Relaxed structures from a DFT study of HCO adsorbed on Al-terminated θ-CuAl2(001)

They can include metastable forms and reference structures, such as a clean host or a free molecule. Learned potentials proposed many of the starting structures, and made any amorphous part.

A slab (Al64CCu24HO), relaxed in rev-vdW-DF2 with the first 48 atoms held:
91
Lattice="12.0884 0 0 0 12.0884 0 0 0 22.5" pbc="T T F"
Al 3.979 0.957 6
Al 10.023 0.957 6
Al 0.957 2.065 6
Al 7.001 2.065 6
Al 5.088 3.979 6
Al 11.132 3.979 6
Al 2.065 5.088 6
Al 8.11 5.088 6
Al 3.979 7.001 6
Al 10.023 7.001 6
Al 0.957 8.11 6
Al 7.001 8.11 6
Al 5.088 10.023 6
Al 11.132 10.023 6
Al 2.065 11.132 6
Al 8.11 11.132 6
Cu 0 0 7.218
Cu 6.044 0 7.218
Cu 3.022 3.022 7.218
Cu 9.066 3.022 7.218
Cu 0 6.044 7.218
Cu 6.044 6.044 7.218
Cu 3.022 9.066 7.218
Cu 9.066 9.066 7.218
Al 2.065 0.957 8.435
Al 8.11 0.957 8.435
Al 5.088 2.065 8.435
Al 11.132 2.065 8.435
Al 0.957 3.979 8.435
Al 7.001 3.979 8.435
Al 3.979 5.088 8.435
Al 10.023 5.088 8.435
Al 2.065 7.001 8.435
Al 8.11 7.001 8.435
Al 5.088 8.11 8.435
Al 11.132 8.11 8.435
Al 0.957 10.023 8.435
Al 7.001 10.023 8.435
Al 3.979 11.132 8.435
Al 10.023 11.132 8.435
Cu 0 0 9.653
Cu 6.044 0 9.653
Cu 3.022 3.022 9.653
Cu 9.066 3.022 9.653
Cu 0 6.044 9.653
Cu 6.044 6.044 9.653
Cu 3.022 9.066 9.653
Cu 9.066 9.066 9.653
Al 3.956 0.953 10.813
Al 10.024 0.957 10.839
Al 0.945 2.083 10.807
Al 6.982 2.093 10.815
Al 5.077 3.996 10.812
Al 11.149 3.967 10.807
Al 8.121 5.094 10.812
Al 3.943 6.966 10.842
Al 10.019 6.978 10.813
Al 0.975 8.099 10.811
Al 7 8.123 10.824
Al 5.1 10.022 10.824
Al 11.16 10.004 10.814
Al 2.072 11.142 10.813
Al 8.125 11.147 10.806
Al 2.052 5.074 10.925
Cu 6.026 0.024 12.122
Cu 12.079 0.002 12.128
Cu 3.003 3.031 12.104
Cu 9.069 3.012 12.128
Cu 0.008 6.025 12.104
Cu 6.037 6.069 12.133
Cu 9.092 9.048 12.122
Cu 3.047 9.059 12.134
Al 8.131 0.916 13.095
Al 2.05 0.976 13.129
Al 5.1 2.122 13.098
Al 11.246 2.179 13.078
Al 6.985 3.969 13.109
Al 10.042 5.071 13.129
Al 8.184 6.934 13.091
Al 11.188 8.121 13.1
Al 5.199 8.221 13.069
Al 0.947 10.007 13.11
Al 7.043 10.064 13.131
Al 3.913 11.206 13.092
Al 9.984 11.152 13.095
Al 4.093 5.003 13.225
Al 1.974 7.121 13.228
Al 0.992 4.014 13.41
C 2.72 5.748 14.537
O 1.747 4.772 14.824
H 3.146 6.172 15.465

A slab (Al64CCu24HO), relaxed in rev-vdW-DF2 with the first 48 atoms held:
91
Lattice="12.0884 0 0 0 12.0884 0 0 0 22.5" pbc="T T F"
Al 3.979 0.957 6
Al 10.023 0.957 6
Al 0.957 2.065 6
Al 7.001 2.065 6
Al 5.088 3.979 6
Al 11.132 3.979 6
Al 2.065 5.088 6
Al 8.11 5.088 6
Al 3.979 7.001 6
Al 10.023 7.001 6
Al 0.957 8.11 6
Al 7.001 8.11 6
Al 5.088 10.023 6
Al 11.132 10.023 6
Al 2.065 11.132 6
Al 8.11 11.132 6
Cu 0 0 7.218
Cu 6.044 0 7.218
Cu 3.022 3.022 7.218
Cu 9.066 3.022 7.218
Cu 0 6.044 7.218
Cu 6.044 6.044 7.218
Cu 3.022 9.066 7.218
Cu 9.066 9.066 7.218
Al 2.065 0.957 8.435
Al 8.11 0.957 8.435
Al 5.088 2.065 8.435
Al 11.132 2.065 8.435
Al 0.957 3.979 8.435
Al 7.001 3.979 8.435
Al 3.979 5.088 8.435
Al 10.023 5.088 8.435
Al 2.065 7.001 8.435
Al 8.11 7.001 8.435
Al 5.088 8.11 8.435
Al 11.132 8.11 8.435
Al 0.957 10.023 8.435
Al 7.001 10.023 8.435
Al 3.979 11.132 8.435
Al 10.023 11.132 8.435
Cu 0 0 9.653
Cu 6.044 0 9.653
Cu 3.022 3.022 9.653
Cu 9.066 3.022 9.653
Cu 0 6.044 9.653
Cu 6.044 6.044 9.653
Cu 3.022 9.066 9.653
Cu 9.066 9.066 9.653
Al 0.913 8.156 10.738
Al 3.979 0.934 10.788
Al 0.97 2.091 10.774
Al 7.009 2.061 10.81
Al 5.092 3.97 10.794
Al 11.171 3.997 10.774
Al 2.077 5.078 10.848
Al 8.12 5.1 10.81
Al 3.95 6.991 10.81
Al 10.013 6.99 10.819
Al 6.96 8.091 10.793
Al 5.078 9.996 10.782
Al 11.096 10.06 10.826
Al 2.068 11.165 10.789
Al 10.028 0.965 10.871
Al 8.112 11.129 10.868
Cu 3.06 2.99 12.085
Cu 2.974 9.111 12.066
Cu 6.07 11.999 12.149
Cu 12.071 0.111 12.163
Cu 9.172 3.017 12.15
Cu 5.968 6.016 12.165
Cu 0.07 6.074 12.153
Cu 8.973 9.073 12.158
Al 2.117 0.933 13.116
Al 8.148 0.942 13.136
Al 5.162 1.976 13.09
Al 11.589 2.527 13.082
Al 7.08 3.904 13.093
Al 10.033 5.137 13.111
Al 8.122 6.936 13.102
Al 11.079 8.182 13.105
Al 6.611 9.63 13.082
Al 0.874 10.093 13.081
Al 3.961 11.132 13.128
Al 9.985 11.159 13.148
Al 1.716 7.43 13.299
Al 4.423 4.571 13.439
Al 4.595 7.727 13.406
Al 1.484 4.434 13.507
O 3.096 6.886 14.368
C 3.007 5.392 14.587
H 3.021 5.219 15.675

A slab (Al64CCu24HO), relaxed in rev-vdW-DF2 with the first 48 atoms held:
91
Lattice="12.0884 0 0 0 12.0884 0 0 0 22.5" pbc="T T F"
Al 3.979 0.957 6
Al 10.023 0.957 6
Al 0.957 2.065 6
Al 7.001 2.065 6
Al 5.088 3.979 6
Al 11.132 3.979 6
Al 2.065 5.088 6
Al 8.11 5.088 6
Al 3.979 7.001 6
Al 10.023 7.001 6
Al 0.957 8.11 6
Al 7.001 8.11 6
Al 5.088 10.023 6
Al 11.132 10.023 6
Al 2.065 11.132 6
Al 8.11 11.132 6
Cu 0 0 7.218
Cu 6.044 0 7.218
Cu 3.022 3.022 7.218
Cu 9.066 3.022 7.218
Cu 0 6.044 7.218
Cu 6.044 6.044 7.218
Cu 3.022 9.066 7.218
Cu 9.066 9.066 7.218
Al 2.065 0.957 8.435
Al 8.11 0.957 8.435
Al 5.088 2.065 8.435
Al 11.132 2.065 8.435
Al 0.957 3.979 8.435
Al 7.001 3.979 8.435
Al 3.979 5.088 8.435
Al 10.023 5.088 8.435
Al 2.065 7.001 8.435
Al 8.11 7.001 8.435
Al 5.088 8.11 8.435
Al 11.132 8.11 8.435
Al 0.957 10.023 8.435
Al 7.001 10.023 8.435
Al 3.979 11.132 8.435
Al 10.023 11.132 8.435
Cu 0 0 9.653
Cu 6.044 0 9.653
Cu 3.022 3.022 9.653
Cu 9.066 3.022 9.653
Cu 0 6.044 9.653
Cu 6.044 6.044 9.653
Cu 3.022 9.066 9.653
Cu 9.066 9.066 9.653
Al 3.969 0.927 10.812
Al 10.019 0.933 10.791
Al 0.941 2.092 10.788
Al 5.112 3.949 10.808
Al 11.132 3.962 10.803
Al 2.068 5.088 10.825
Al 8.118 5.083 10.819
Al 3.954 6.995 10.828
Al 10.021 6.99 10.778
Al 6.985 8.136 10.806
Al 5.087 10.015 10.818
Al 2.054 11.115 10.813
Al 8.136 11.121 10.797
Al 7.013 2.041 10.879
Al 0.907 8.142 10.863
Al 11.129 10.036 10.889
Cu 0.01 0.051 12.063
Cu 3.022 3.008 12.115
Cu 9.042 2.965 12.148
Cu 6.033 6.05 12.114
Cu 12.077 6.025 12.122
Cu 9.109 9.058 12.127
Cu 2.955 9.059 12.168
Cu 6.086 12.082 12.15
Al 8.391 0.657 13.068
Al 2.095 0.95 13.089
Al 5.108 2.085 13.111
Al 11.126 2.056 13.134
Al 0.916 3.91 13.103
Al 6.945 3.953 13.109
Al 9.962 5.044 13.094
Al 3.97 5.083 13.111
Al 2.107 6.907 13.098
Al 8.09 6.966 13.085
Al 5.119 8.16 13.095
Al 7.009 9.989 13.118
Al 3.975 11.162 13.106
Al 1.155 10.323 13.344
Al 10.793 7.699 13.362
Al 10.347 10.891 13.464
C 11.728 9.885 14.638
O 11.486 8.494 14.762
H 11.883 10.333 15.638
